Relaxed structures from a DFT study of interstitial H in amorphous In-Zn oxide (In:Zn = 1:3)

They can include metastable forms and reference structures, such as a clean host or a free molecule. Learned potentials proposed many of the starting structures, and made any amorphous part.

A periodic cell (HIn18O81Zn54, charge +1), relaxed in r2SCAN:
154
Lattice="12.2725 0 0 0 12.2725 0 0 0 12.2725" pbc="T T T"
Zn 2.256 0.632 0.064
O 0.218 9.118 0.095
O 6.955 1.841 0.164
O 9.879 6.427 0.152
Zn 2.307 9.338 0.306
In 9.012 1.624 0.407
Zn 3.189 3.224 0.456
O 11.931 12.062 0.543
Zn 5.396 5.002 0.633
O 4.663 6.814 0.612
O 9.331 10.081 0.686
O 10.965 2.433 0.789
In 10.542 4.53 0.783
Zn 8.992 8.088 0.763
H 11.302 0.369 1.01
O 0.37 4.54 1.097
O 7.265 5.247 1.236
O 1.892 7.518 1.344
Zn 5.224 11.082 1.431
O 2.064 1.912 1.505
O 3.911 9.614 1.523
Zn 5.73 2.21 1.646
O 4.505 3.719 1.82
Zn 12.248 8.568 1.933
O 9.009 0.462 2.137
Zn 0.327 2.669 2.125
Zn 1.054 5.877 2.303
O 7.042 10.694 2.264
O 5.03 0.492 2.356
Zn 7.108 6.696 2.434
In 3.794 7.485 2.448
Zn 9.462 10.721 2.513
Zn 0.312 11.682 2.566
O 8.546 8.064 2.684
O 9.937 4.66 2.773
Zn 3.225 1.066 2.926
Zn 7.991 4.16 2.857
O 11.48 10.118 2.932
Zn 7.165 0.338 2.962
O 7.108 2.508 3.104
O 11.954 1.131 3.163
O 2.761 5.763 3.175
O 11.971 7.087 3.176
Zn 3.36 10.233 3.295
O 2.14 11.695 3.295
O 5.708 7.503 3.469
Zn 10.079 0.887 3.732
In 6.776 9.315 3.746
In 9.873 6.721 3.751
In 3.741 4.168 3.878
O 2.766 8.485 4.019
O 7.922 5.734 4.095
O 0.521 3.599 4.26
Zn 10.887 3.933 4.338
O 3.907 2.141 4.426
O 9.425 11.345 4.435
Zn 1.036 7.84 4.544
O 4.89 10.067 4.598
O 6.722 0.334 4.897
O 5.514 4.53 4.894
In 6.167 2.479 5.015
Zn 0.114 1.752 5.055
O 10.307 2.218 5.139
Zn 6.238 6.311 5.168
In 11.038 10.235 5.236
Zn 1.656 11.39 5.205
Zn 4.996 11.902 5.215
O 10.257 8.193 5.267
O 10.329 5.338 5.605
Zn 3.807 8.566 5.599
O 0.78 9.572 5.57
O 12.145 12.07 5.591
O 7.526 9.493 5.695
Zn 1.058 4.723 5.813
Zn 8.407 4.884 5.882
Zn 8.061 11.452 5.868
O 2.952 4.287 5.967
O 3.268 12.183 6.041
O 0.968 6.67 6.082
Zn 11.413 6.99 6.319
O 7.689 3.162 6.359
O 5.043 7.333 6.443
In 3.234 2.238 6.554
O 7.685 6.469 6.733
O 1.176 1.879 6.85
O 5.271 1.82 6.936
Zn 4.041 5.571 6.889
In 8.884 8.287 6.934
Zn 6.029 9.064 6.904
In 9.426 2.06 7.006
O 3.302 9.196 7.444
Zn 1.287 9.366 7.394
O 10.13 10.068 7.382
Zn 0.184 0.165 7.46
O 8.314 0.283 7.498
O 5.758 10.945 7.578
O 0.154 4.608 7.684
Zn 10.508 5.075 7.779
Zn 6.427 3.149 7.948
In 3.632 11.249 7.874
O 10.374 7.043 8.007
Zn 6.372 0.531 8.063
O 5.479 4.781 8.103
O 10.987 1.173 8.205
O 1.514 11.223 8.218
O 9.406 3.673 8.378
Zn 0.924 6.29 8.436
O 2.887 6.114 8.509
O 7.307 8.544 8.454
In 6.794 6.381 8.639
In 0.702 2.836 8.69
O 2.903 3.079 8.774
O 0.635 8.28 8.793
Zn 11.137 9.149 8.782
In 9.661 11.921 9.106
In 3.616 7.992 9.173
Zn 6.5 10.268 9.335
O 4.273 0.056 9.504
O 6.662 1.897 9.496
In 4.059 4.745 9.764
Zn 3.21 1.619 9.944
O 5.165 6.754 9.938
O 11.475 10.995 9.871
Zn 9.946 2.994 10.053
O 8.339 6.362 10.066
O 4.933 9.412 10.124
O 8.181 10.754 10.148
Zn 1.095 11.49 10.097
Zn 8.363 8.562 10.202
Zn 10.346 6.631 10.318
O 11.888 3.333 10.416
O 12.245 6.166 10.38
O 1.251 1.16 10.459
O 10.282 8.616 10.49
O 9.871 1.075 10.813
Zn 0.583 7.959 10.807
Zn 7.097 3.18 10.932
O 2.552 8.077 10.979
Zn 4.155 10.936 10.982
Zn 5.711 0.963 11.122
O 5.585 4.277 11.13
Zn 11.813 1.55 11.396
Zn 0.697 4.668 11.372
O 2.667 4.699 11.489
Zn 5.561 7.907 11.489
O 8.93 3.718 11.623
O 2.34 11.103 11.626
O 3.932 1.661 11.746
Zn 8.087 5.613 11.796
In 10.95 10.342 11.752
O 7.349 8.475 11.923
O 5.854 11.418 11.881
Zn 2.819 6.531 12.138
Zn 7.546 10.493 12.154

A periodic cell (HIn18O81Zn54, charge +1), relaxed in HSE06:
154
Lattice="12.2725 0 0 0 12.2725 0 0 0 12.2725" pbc="T T T"
Zn 2.258 0.631 0.041
O 0.216 9.117 0.099
O 6.974 1.846 0.172
O 9.879 6.414 0.153
Zn 2.321 9.331 0.302
In 9.022 1.626 0.407
Zn 3.206 3.211 0.454
O 11.931 12.062 0.541
Zn 5.402 5.008 0.638
O 4.672 6.824 0.619
O 9.331 10.097 0.666
O 10.96 2.442 0.774
In 10.534 4.531 0.802
Zn 8.989 8.099 0.75
H 11.314 0.376 1.004
O 0.352 4.546 1.098
O 7.265 5.258 1.241
O 1.904 7.52 1.34
Zn 5.267 11.068 1.436
O 2.071 1.903 1.496
O 3.929 9.613 1.534
Zn 5.745 2.208 1.661
O 4.516 3.715 1.816
Zn 12.231 8.579 1.938
O 8.999 0.476 2.135
Zn 0.331 2.656 2.106
Zn 1.059 5.887 2.296
O 7.062 10.682 2.32
O 5.043 0.484 2.352
Zn 7.121 6.71 2.441
In 3.791 7.483 2.447
Zn 9.425 10.727 2.507
Zn 0.304 11.69 2.579
O 8.57 8.049 2.67
O 9.929 4.662 2.778
Zn 3.235 1.056 2.919
Zn 7.973 4.176 2.86
O 11.472 10.127 2.935
Zn 7.16 0.339 2.983
O 7.106 2.513 3.124
O 2.78 5.745 3.147
O 11.941 1.141 3.157
O 11.967 7.089 3.169
Zn 3.355 10.221 3.294
O 2.141 11.689 3.302
O 5.705 7.508 3.464
Zn 10.076 0.882 3.737
In 9.872 6.719 3.75
In 6.745 9.31 3.769
In 3.76 4.17 3.874
O 2.761 8.473 4.013
O 7.923 5.744 4.102
O 0.502 3.596 4.288
O 3.898 2.151 4.418
Zn 10.871 3.929 4.351
O 9.432 11.347 4.442
Zn 1.023 7.853 4.545
O 4.875 10.06 4.618
O 6.718 0.34 4.915
O 5.522 4.519 4.885
In 6.169 2.477 5.023
Zn 0.089 1.758 5.061
O 10.285 2.214 5.152
Zn 6.228 6.308 5.167
In 11.034 10.236 5.235
Zn 1.651 11.398 5.208
O 10.253 8.189 5.251
Zn 5.009 11.88 5.259
O 10.317 5.338 5.609
Zn 3.784 8.56 5.605
O 0.768 9.581 5.575
O 12.148 12.08 5.59
O 7.526 9.482 5.689
Zn 1.069 4.737 5.811
Zn 8.395 4.887 5.887
Zn 8.068 11.448 5.873
O 2.963 4.284 5.963
O 0.96 6.681 6.076
O 3.265 12.188 6.055
Zn 11.401 6.988 6.311
O 7.68 3.159 6.369
O 5.029 7.332 6.433
In 3.23 2.236 6.525
O 7.672 6.472 6.739
O 5.254 1.83 6.927
O 1.186 1.89 6.886
Zn 4.034 5.567 6.914
In 8.887 8.273 6.917
Zn 6.032 9.049 6.893
In 9.408 2.049 7.012
Zn 1.283 9.372 7.401
O 10.129 10.041 7.355
Zn 0.173 0.181 7.463
O 8.296 0.28 7.507
O 3.294 9.191 7.461
O 5.736 10.94 7.557
O 0.17 4.63 7.687
Zn 10.518 5.068 7.768
Zn 6.406 3.148 7.946
In 3.615 11.24 7.871
O 10.366 7.038 7.998
Zn 6.353 0.534 8.058
O 5.483 4.791 8.119
O 10.94 1.132 8.196
O 1.506 11.227 8.217
O 9.428 3.659 8.368
Zn 0.925 6.311 8.447
O 7.311 8.537 8.44
O 2.892 6.12 8.528
In 6.798 6.381 8.642
In 0.762 2.893 8.689
O 2.924 3.097 8.794
O 0.614 8.292 8.796
Zn 11.11 9.146 8.786
In 9.65 11.931 9.117
In 3.624 7.992 9.18
Zn 6.493 10.248 9.299
O 4.271 0.044 9.48
O 6.642 1.899 9.498
In 4.072 4.758 9.779
Zn 3.218 1.607 9.934
O 5.172 6.763 9.928
O 11.457 10.998 9.885
Zn 9.966 2.996 10.051
O 8.334 6.357 10.059
O 4.933 9.411 10.118
O 8.172 10.756 10.109
Zn 1.091 11.483 10.097
Zn 8.364 8.537 10.182
Zn 10.352 6.637 10.345
O 11.919 3.322 10.392
O 12.25 6.167 10.391
O 1.265 1.146 10.475
O 10.276 8.617 10.5
O 9.864 1.077 10.82
Zn 0.591 7.963 10.805
Zn 7.096 3.172 10.936
O 2.557 8.072 10.971
Zn 4.17 10.946 10.97
Zn 5.724 0.963 11.14
O 5.603 4.3 11.128
Zn 11.809 1.543 11.375
Zn 0.702 4.667 11.382
O 2.677 4.701 11.494
Zn 5.561 7.913 11.487
O 8.938 3.718 11.617
O 2.354 11.089 11.619
O 3.942 1.655 11.735
Zn 8.098 5.602 11.795
In 10.961 10.34 11.759
O 7.355 8.477 11.902
O 5.867 11.415 11.883
Zn 2.838 6.535 12.139
Zn 7.57 10.493 12.079

A periodic cell (HIn18O81Zn54, charge -1), relaxed in r2SCAN:
154
Lattice="12.2725 0 0 0 12.2725 0 0 0 12.2725" pbc="T T T"
Zn 2.066 0.497 0.119
O 0.33 9.161 0.14
O 9.88 6.333 0.181
O 7.053 1.781 0.255
Zn 2.353 9.326 0.315
Zn 3.201 3.144 0.45
O 0.057 12.131 0.365
In 9.118 1.22 0.456
O 9.327 11.262 0.456
Zn 5.41 4.963 0.637
O 4.804 6.826 0.623
O 10.905 2.377 0.827
In 10.478 4.42 0.793
Zn 9.03 8.02 0.816
O 0.326 4.531 1.147
H 10.29 9.004 1.051
O 7.286 5.192 1.248
O 2.028 7.437 1.246
O 2.062 1.902 1.516
O 3.982 9.617 1.525
Zn 5.331 11.069 1.452
Zn 5.766 2.229 1.683
O 4.486 3.709 1.831
Zn 11.798 8.716 1.904
Zn 0.299 2.65 2.071
Zn 1.045 5.983 2.215
Zn 0.214 11.878 2.341
O 5.059 0.481 2.381
In 3.811 7.466 2.438
O 7.172 10.734 2.361
O 8.902 0.74 2.462
Zn 7.048 6.615 2.455
Zn 9.354 10.993 2.486
O 8.445 7.997 2.72
O 9.945 4.666 2.813
Zn 3.23 1.052 2.928
Zn 8.035 4.115 2.891
O 11.317 10.367 2.92
Zn 7.089 0.419 3.1
O 11.936 7.191 3.109
O 6.964 2.618 3.222
O 2.721 5.779 3.201
O 2.094 11.693 3.221
O 11.981 1.234 3.255
Zn 3.34 10.247 3.262
O 5.692 7.476 3.502
In 6.809 9.277 3.746
In 9.847 6.718 3.78
Zn 10.137 0.949 3.909
In 3.655 4.165 3.909
O 2.757 8.495 3.99
O 7.902 5.685 4.139
O 3.866 2.15 4.45
O 0.565 3.663 4.38
Zn 10.946 3.979 4.364
Zn 1.005 7.868 4.476
O 4.895 10.044 4.563
O 9.387 11.441 4.572
O 6.652 0.387 5.005
O 5.383 4.591 5.04
Zn 0.161 1.824 5.133
In 6.095 2.537 5.121
Zn 1.601 11.418 5.112
Zn 6.265 6.313 5.193
In 11.008 10.301 5.221
O 10.351 2.323 5.261
O 10.259 8.228 5.253
Zn 4.98 11.842 5.264
O 0.744 9.592 5.525
O 10.35 5.397 5.619
Zn 3.797 8.534 5.571
O 12.138 12.113 5.613
O 7.535 9.495 5.701
Zn 1.058 4.788 5.908
Zn 8.452 4.878 5.932
Zn 8.004 11.492 5.941
O 2.917 4.268 6.028
O 3.229 12.17 6.018
O 0.975 6.74 6.065
Zn 11.428 7.047 6.344
O 7.673 3.187 6.426
O 5.048 7.334 6.453
In 3.211 2.234 6.602
O 7.714 6.477 6.748
O 1.178 1.874 6.929
Zn 4.136 5.492 6.864
In 8.907 8.317 6.942
Zn 6.027 9.031 6.864
O 5.238 1.86 7.015
In 9.405 2.072 7.074
Zn 1.263 9.304 7.345
O 3.284 9.152 7.426
O 10.148 10.073 7.419
Zn 0.191 0.153 7.488
O 5.716 10.919 7.483
O 8.246 0.317 7.572
O 0.191 4.631 7.786
Zn 10.55 5.127 7.85
In 3.578 11.21 7.842
O 10.389 7.084 8.023
Zn 6.46 3.127 8.051
O 5.542 4.782 8.146
Zn 6.263 0.52 8.162
O 10.973 1.151 8.193
O 1.489 11.159 8.199
O 9.45 3.711 8.414
O 7.319 8.537 8.438
O 2.949 6.088 8.52
Zn 0.978 6.291 8.544
In 6.844 6.386 8.664
In 0.738 2.816 8.789
O 2.957 3.064 8.819
O 0.65 8.272 8.81
Zn 11.154 9.166 8.851
In 9.686 11.919 9.105
In 3.694 7.966 9.158
Zn 6.508 10.255 9.217
O 4.358 0.047 9.4
O 6.656 1.886 9.579
In 4.1 4.702 9.781
O 11.48 10.98 9.887
Zn 3.218 1.543 9.96
O 5.234 6.738 9.997
O 8.168 10.73 10.026
Zn 9.991 2.997 10.094
O 8.359 6.457 10.111
O 5.015 9.393 10.107
Zn 1.1 11.455 10.098
Zn 8.425 8.603 10.196
O 1.255 1.156 10.27
O 11.927 3.308 10.53
O 0.023 6.193 10.454
Zn 10.397 6.673 10.479
O 10.327 8.658 10.584
O 9.888 1.109 10.751
Zn 0.644 8.003 10.85
O 2.622 8.06 10.942
Zn 4.239 10.948 10.931
Zn 7.189 3.12 11.035
Zn 5.712 1.012 11.239
O 5.602 4.177 11.164
Zn 11.831 1.465 11.49
Zn 0.718 4.676 11.452
O 2.704 4.666 11.506
Zn 5.69 7.949 11.506
O 2.441 11.045 11.518
O 8.945 3.782 11.567
O 3.884 1.552 11.773
Zn 8.093 5.588 11.79
In 11.055 10.465 11.87
O 5.877 11.431 11.892
O 7.479 8.61 11.99
Zn 7.641 10.634 12.002
Zn 2.965 6.513 12.075

A periodic cell (HIn18O81Zn54, charge -1), relaxed in HSE06:
154
Lattice="12.2725 0 0 0 12.2725 0 0 0 12.2725" pbc="T T T"
Zn 2.06 0.506 0.081
O 0.321 9.17 0.147
O 9.874 6.33 0.189
O 7.078 1.782 0.255
Zn 2.352 9.329 0.309
Zn 3.22 3.137 0.447
O 9.33 11.262 0.44
O 0.05 12.139 0.359
In 9.127 1.205 0.462
Zn 5.416 4.968 0.642
O 4.801 6.831 0.629
O 10.886 2.388 0.807
In 10.46 4.424 0.808
Zn 9.027 8.023 0.817
O 0.301 4.533 1.145
H 10.277 9.037 1.056
O 2.028 7.437 1.25
O 7.286 5.201 1.258
O 2.063 1.896 1.495
O 3.984 9.617 1.526
Zn 5.348 11.063 1.454
Zn 5.787 2.22 1.696
O 4.504 3.698 1.824
Zn 11.791 8.72 1.911
Zn 0.288 2.624 2.027
Zn 1.043 5.98 2.216
Zn 0.216 11.883 2.344
O 5.067 0.475 2.381
In 3.803 7.464 2.436
O 7.172 10.713 2.384
O 8.912 0.714 2.456
Zn 7.055 6.621 2.469
Zn 9.358 10.977 2.482
O 8.455 7.99 2.725
O 9.94 4.668 2.82
Zn 3.231 1.049 2.916
Zn 8.018 4.128 2.898
O 11.318 10.373 2.925
Zn 7.101 0.399 3.112
O 11.929 7.189 3.109
O 11.976 1.244 3.248
O 6.986 2.599 3.232
O 2.742 5.756 3.171
O 2.101 11.688 3.224
Zn 3.338 10.233 3.259
O 5.684 7.48 3.497
In 9.844 6.713 3.785
In 6.8 9.265 3.756
Zn 10.14 0.934 3.914
In 3.686 4.17 3.904
O 2.752 8.483 3.985
O 7.905 5.693 4.147
O 3.851 2.16 4.44
O 0.545 3.666 4.428
Zn 10.93 3.973 4.38
Zn 0.993 7.879 4.48
O 4.891 10.032 4.571
O 9.396 11.432 4.585
O 6.653 0.382 5.013
O 5.415 4.562 5.001
Zn 0.142 1.832 5.141
In 6.108 2.524 5.118
Zn 1.598 11.424 5.111
Zn 6.249 6.3 5.194
O 10.255 8.221 5.243
In 11.006 10.301 5.234
O 10.326 2.312 5.267
Zn 4.992 11.82 5.286
O 0.733 9.599 5.532
O 10.337 5.393 5.628
Zn 3.786 8.535 5.57
O 12.143 12.123 5.611
O 7.536 9.477 5.693
Zn 1.077 4.8 5.92
Zn 8.436 4.88 5.941
Zn 8.011 11.481 5.948
O 2.944 4.279 6.024
O 3.232 12.168 6.022
O 0.968 6.751 6.065
Zn 11.418 7.046 6.34
O 7.666 3.18 6.433
O 5.032 7.329 6.441
In 3.211 2.241 6.57
O 7.697 6.479 6.757
Zn 4.109 5.516 6.909
In 8.909 8.299 6.931
Zn 6.034 9.017 6.858
O 1.196 1.886 6.96
O 5.224 1.867 6.997
In 9.392 2.059 7.077
O 3.286 9.15 7.443
Zn 1.268 9.309 7.352
O 10.146 10.044 7.395
Zn 0.188 0.17 7.488
O 5.704 10.91 7.473
O 8.232 0.313 7.578
O 0.216 4.644 7.801
Zn 10.569 5.109 7.83
In 3.57 11.206 7.832
Zn 6.433 3.133 8.04
O 10.38 7.071 8.014
Zn 6.25 0.527 8.15
O 10.932 1.108 8.179
O 5.54 4.8 8.158
O 1.49 11.165 8.193
O 9.472 3.695 8.399
O 7.321 8.532 8.426
O 2.949 6.102 8.55
Zn 0.972 6.308 8.57
In 6.843 6.394 8.67
In 0.805 2.854 8.801
O 2.986 3.086 8.835
O 0.63 8.285 8.814
Zn 11.134 9.17 8.854
In 9.67 11.93 9.121
In 3.692 7.975 9.174
Zn 6.5 10.239 9.2
O 4.356 0.034 9.376
O 6.635 1.895 9.575
In 4.116 4.717 9.799
Zn 3.241 1.539 9.946
O 11.463 10.987 9.895
O 5.234 6.754 9.989
O 8.162 10.728 10.005
Zn 10.01 3.006 10.092
O 8.347 6.464 10.108
O 5.008 9.396 10.11
Zn 1.095 11.459 10.087
Zn 8.424 8.596 10.19
O 1.275 1.158 10.271
O 11.954 3.301 10.509
O 0.021 6.198 10.471
Zn 10.393 6.682 10.499
O 10.323 8.662 10.589
O 9.875 1.117 10.753
Zn 0.638 8.012 10.854
O 2.616 8.062 10.941
Zn 4.244 10.964 10.924
Zn 7.199 3.114 11.034
Zn 5.731 1.011 11.249
O 5.634 4.212 11.157
Zn 11.819 1.459 11.464
Zn 0.718 4.678 11.462
O 2.713 4.672 11.51
Zn 5.683 7.956 11.51
O 2.443 11.044 11.506
O 8.956 3.803 11.551
O 3.903 1.556 11.756
Zn 8.094 5.587 11.79
In 11.061 10.472 11.871
O 5.883 11.43 11.893
O 7.479 8.61 11.983
Zn 7.65 10.629 11.972
Zn 2.97 6.522 12.08

A periodic cell (In18O81Zn54), relaxed in r2SCAN:
153
Lattice="12.2725 0 0 0 12.2725 0 0 0 12.2725" pbc="T T T"
Zn 2.079 0.512 0.118
O 7.026 1.726 0.234
O 0.194 9.111 0.152
Zn 2.326 9.322 0.284
Zn 3.217 3.164 0.435
Zn 9.297 7.991 0.394
O 0.076 12.149 0.387
In 9.092 1.196 0.463
O 9.317 11.052 0.522
Zn 5.435 5.03 0.641
O 4.716 6.847 0.576
In 10.491 4.366 0.789
O 10.899 2.335 0.853
O 0.346 4.502 1.139
O 7.291 5.393 1.218
O 1.96 7.502 1.288
Zn 5.274 11.098 1.417
O 2.073 1.921 1.519
O 3.932 9.65 1.537
Zn 5.789 2.257 1.666
O 4.515 3.731 1.804
Zn 12.152 8.659 1.992
Zn 0.315 2.648 2.111
Zn 1.089 5.9 2.241
Zn 7.316 7.008 2.263
O 8.974 8.087 2.301
O 7.103 10.704 2.344
O 5.064 0.504 2.371
O 8.885 0.64 2.429
In 3.835 7.501 2.409
Zn 0.2 11.861 2.361
Zn 9.294 10.812 2.512
Zn 7.947 4.313 2.839
O 9.935 4.693 2.792
O 11.377 10.255 2.849
Zn 3.231 1.08 2.913
Zn 7.073 0.427 3.043
O 7.016 2.704 3.178
O 2.791 5.787 3.155
O 12.048 7.134 3.172
O 2.064 11.741 3.248
O 11.961 1.211 3.26
O 5.811 7.614 3.345
Zn 3.235 10.254 3.255
In 9.957 6.766 3.676
Zn 10.108 0.906 3.872
In 3.724 4.173 3.874
In 6.545 9.499 3.859
O 7.957 5.93 4.043
O 2.773 8.472 3.985
O 0.521 3.67 4.333
Zn 10.885 3.959 4.348
O 3.921 2.153 4.439
O 9.395 11.352 4.522
Zn 1.066 7.816 4.568
O 4.72 10.188 4.644
O 6.661 0.389 4.952
O 5.448 4.655 4.981
Zn 0.126 1.822 5.124
In 6.143 2.578 5.079
Zn 6.273 6.42 5.057
Zn 1.587 11.458 5.144
O 10.326 2.28 5.234
In 11.032 10.254 5.191
Zn 4.902 12.045 5.235
O 10.258 8.211 5.258
O 0.772 9.584 5.538
O 10.338 5.367 5.645
Zn 3.72 8.597 5.619
O 12.092 12.085 5.615
O 7.479 9.523 5.705
Zn 8.411 4.953 5.834
Zn 1.048 4.744 5.89
Zn 8.016 11.503 5.908
O 2.937 4.288 5.971
O 0.948 6.703 6.145
O 3.179 12.254 6.061
O 7.689 3.244 6.388
Zn 11.386 7.018 6.367
O 5.037 7.373 6.351
In 3.205 2.268 6.605
O 7.678 6.507 6.712
Zn 4.15 5.529 6.817
O 1.146 1.899 6.896
In 8.867 8.31 6.917
Zn 5.988 9.041 6.91
O 5.256 1.866 6.963
In 9.392 2.082 7.059
Zn 1.215 9.339 7.39
Zn 0.167 0.176 7.475
O 8.242 0.319 7.532
O 3.246 9.164 7.461
O 10.091 10.033 7.47
O 5.694 10.93 7.518
O 0.171 4.594 7.757
Zn 10.529 5.047 7.779
In 3.568 11.228 7.84
Zn 6.467 3.135 8.019
Zn 6.269 0.526 8.129
O 5.511 4.771 8.116
O 10.344 7.053 8.074
O 10.943 1.139 8.209
O 1.469 11.188 8.188
O 9.42 3.676 8.445
O 7.275 8.53 8.428
O 2.944 6.095 8.481
Zn 0.976 6.283 8.485
In 6.815 6.364 8.628
In 0.704 2.805 8.785
O 2.933 3.062 8.796
O 0.577 8.282 8.821
Zn 11.083 9.127 8.916
In 9.659 11.88 9.077
In 3.648 7.959 9.18
Zn 6.461 10.274 9.25
O 4.32 0.049 9.422
O 6.636 1.884 9.548
In 4.083 4.711 9.769
O 11.457 10.907 9.88
Zn 3.193 1.558 9.956
O 5.207 6.726 9.967
O 8.144 10.719 10.024
Zn 9.953 2.928 10.112
O 8.331 6.415 10.058
Zn 8.352 8.582 10.136
O 4.967 9.38 10.111
Zn 1.079 11.461 10.075
O 1.229 1.154 10.268
Zn 10.385 6.58 10.258
O 0.038 6.162 10.369
O 11.886 3.296 10.532
O 9.896 1.018 10.792
O 10.2 8.597 10.811
Zn 0.576 7.964 10.852
Zn 4.192 10.938 10.927
Zn 7.133 3.1 11.031
O 2.548 8.056 10.951
Zn 5.684 0.98 11.205
O 5.566 4.174 11.18
Zn 0.69 4.674 11.432
Zn 11.839 1.488 11.515
O 2.678 4.673 11.492
Zn 5.668 7.923 11.479
O 2.39 11.03 11.523
O 8.9 3.691 11.601
Zn 8.133 5.543 11.744
O 3.861 1.542 11.769
In 11.091 10.569 11.891
O 5.856 11.4 11.867
O 7.451 8.556 11.953
Zn 7.608 10.563 12.007
Zn 2.88 6.512 12.097
O 10.009 6.215 12.266

A periodic cell (HIn18O81Zn54, charge +1), relaxed in r2SCAN:
154
Lattice="12.2725 0 0 0 12.2725 0 0 0 12.2725" pbc="T T T"
Zn 2.064 0.532 0.114
O 0.234 9.111 0.131
O 6.899 1.868 0.179
O 9.902 6.408 0.168
Zn 2.323 9.336 0.257
In 8.915 1.487 0.366
Zn 3.251 3.158 0.412
O 0.011 12.145 0.363
Zn 5.402 5.016 0.632
O 4.699 6.832 0.593
O 9.382 10.167 0.625
Zn 9.09 8.149 0.702
In 10.527 4.513 0.83
O 10.802 2.361 0.88
O 0.346 4.511 1.177
O 7.272 5.257 1.241
O 1.946 7.503 1.292
Zn 5.248 11.072 1.403
O 3.908 9.635 1.503
O 2.115 1.933 1.551
H 11.125 1.915 1.725
Zn 5.74 2.238 1.707
O 4.509 3.731 1.815
Zn 12.179 8.686 1.973
O 8.944 0.479 2.178
Zn 1.061 5.977 2.238
O 7.068 10.679 2.263
Zn 0.208 11.896 2.349
O 5.066 0.48 2.358
Zn 7.159 6.76 2.385
In 3.805 7.495 2.424
Zn 0.715 2.917 2.457
Zn 9.393 10.75 2.493
O 8.615 8.088 2.627
O 9.941 4.667 2.813
Zn 3.266 1.036 2.939
Zn 7.971 4.196 2.881
O 11.442 10.269 2.889
Zn 7.118 0.329 2.987
O 11.831 1.339 3.04
O 7.106 2.541 3.147
O 11.972 7.155 3.149
O 2.75 5.765 3.162
Zn 3.283 10.26 3.245
O 2.059 11.734 3.226
O 5.726 7.51 3.431
In 9.886 6.748 3.745
Zn 10.012 0.894 3.787
In 6.737 9.336 3.751
In 3.761 4.19 3.877
O 2.748 8.495 3.984
O 7.935 5.783 4.094
O 0.523 3.61 4.335
O 3.909 2.158 4.425
Zn 10.858 3.937 4.383
Zn 1.038 7.834 4.545
O 4.843 10.085 4.547
O 9.385 11.364 4.463
O 6.698 0.339 4.912
O 5.524 4.549 4.904
In 6.158 2.486 5.048
Zn 0.05 1.764 5.098
Zn 6.25 6.333 5.14
Zn 1.625 11.397 5.134
O 10.283 2.226 5.183
In 11.024 10.259 5.192
Zn 4.981 11.892 5.229
O 10.27 8.206 5.269
O 0.754 9.585 5.544
O 12.126 12.107 5.529
O 10.335 5.342 5.64
Zn 3.795 8.585 5.565
O 7.513 9.479 5.686
Zn 1.082 4.727 5.913
Zn 8.404 4.9 5.885
Zn 8.016 11.451 5.902
O 2.966 4.289 5.967
O 3.236 12.185 6.009
O 0.956 6.671 6.083
O 7.685 3.183 6.386
Zn 11.411 7.003 6.353
O 5.031 7.335 6.395
In 3.216 2.238 6.564
O 7.68 6.478 6.734
O 5.256 1.825 6.948
O 1.152 1.893 6.857
Zn 4.073 5.568 6.88
In 8.887 8.29 6.93
Zn 6.024 9.017 6.896
In 9.384 2.05 7.052
Zn 0.182 0.161 7.43
O 3.277 9.16 7.422
Zn 1.259 9.314 7.369
O 10.12 10.07 7.402
O 8.248 0.282 7.528
O 5.734 10.905 7.512
O 0.163 4.574 7.763
Zn 10.511 5.064 7.803
In 3.604 11.216 7.829
Zn 6.42 3.136 7.975
O 10.361 7.033 8.023
Zn 6.281 0.517 8.13
O 5.492 4.781 8.106
O 1.493 11.184 8.148
O 10.956 1.126 8.187
O 9.43 3.653 8.43
O 2.895 6.099 8.5
Zn 0.93 6.261 8.513
O 7.319 8.524 8.453
In 6.815 6.365 8.653
In 0.695 2.776 8.77
O 2.921 3.064 8.774
O 0.619 8.25 8.796
Zn 11.131 9.143 8.822
In 9.659 11.86 9.063
In 3.624 7.978 9.165
Zn 6.499 10.247 9.273
O 4.355 0.062 9.403
O 6.658 1.918 9.532
In 4.047 4.718 9.749
O 11.483 10.968 9.845
Zn 3.193 1.555 9.92
O 5.176 6.736 9.941
Zn 1.114 11.457 10.039
Zn 9.96 2.953 10.1
O 8.353 6.333 10.079
O 4.953 9.397 10.101
O 8.169 10.726 10.096
O 1.232 1.151 10.227
Zn 8.411 8.574 10.185
Zn 10.36 6.621 10.338
O 12.256 6.127 10.424
O 10.318 8.6 10.549
O 11.874 3.241 10.576
O 9.86 1.008 10.825
Zn 0.556 7.949 10.833
O 2.538 8.049 10.947
Zn 4.21 10.96 10.931
Zn 7.103 3.215 10.952
Zn 5.665 1 11.152
O 5.519 4.21 11.157
Zn 0.703 4.624 11.427
Zn 11.818 1.406 11.454
O 2.664 4.668 11.5
Zn 5.604 7.912 11.467
O 2.396 11.062 11.508
O 3.829 1.533 11.746
O 8.948 3.683 11.672
Zn 8.119 5.616 11.818
In 11.092 10.499 11.816
O 7.393 8.481 11.912
O 5.889 11.432 11.865
Zn 2.866 6.514 12.099
Zn 7.583 10.498 12.082
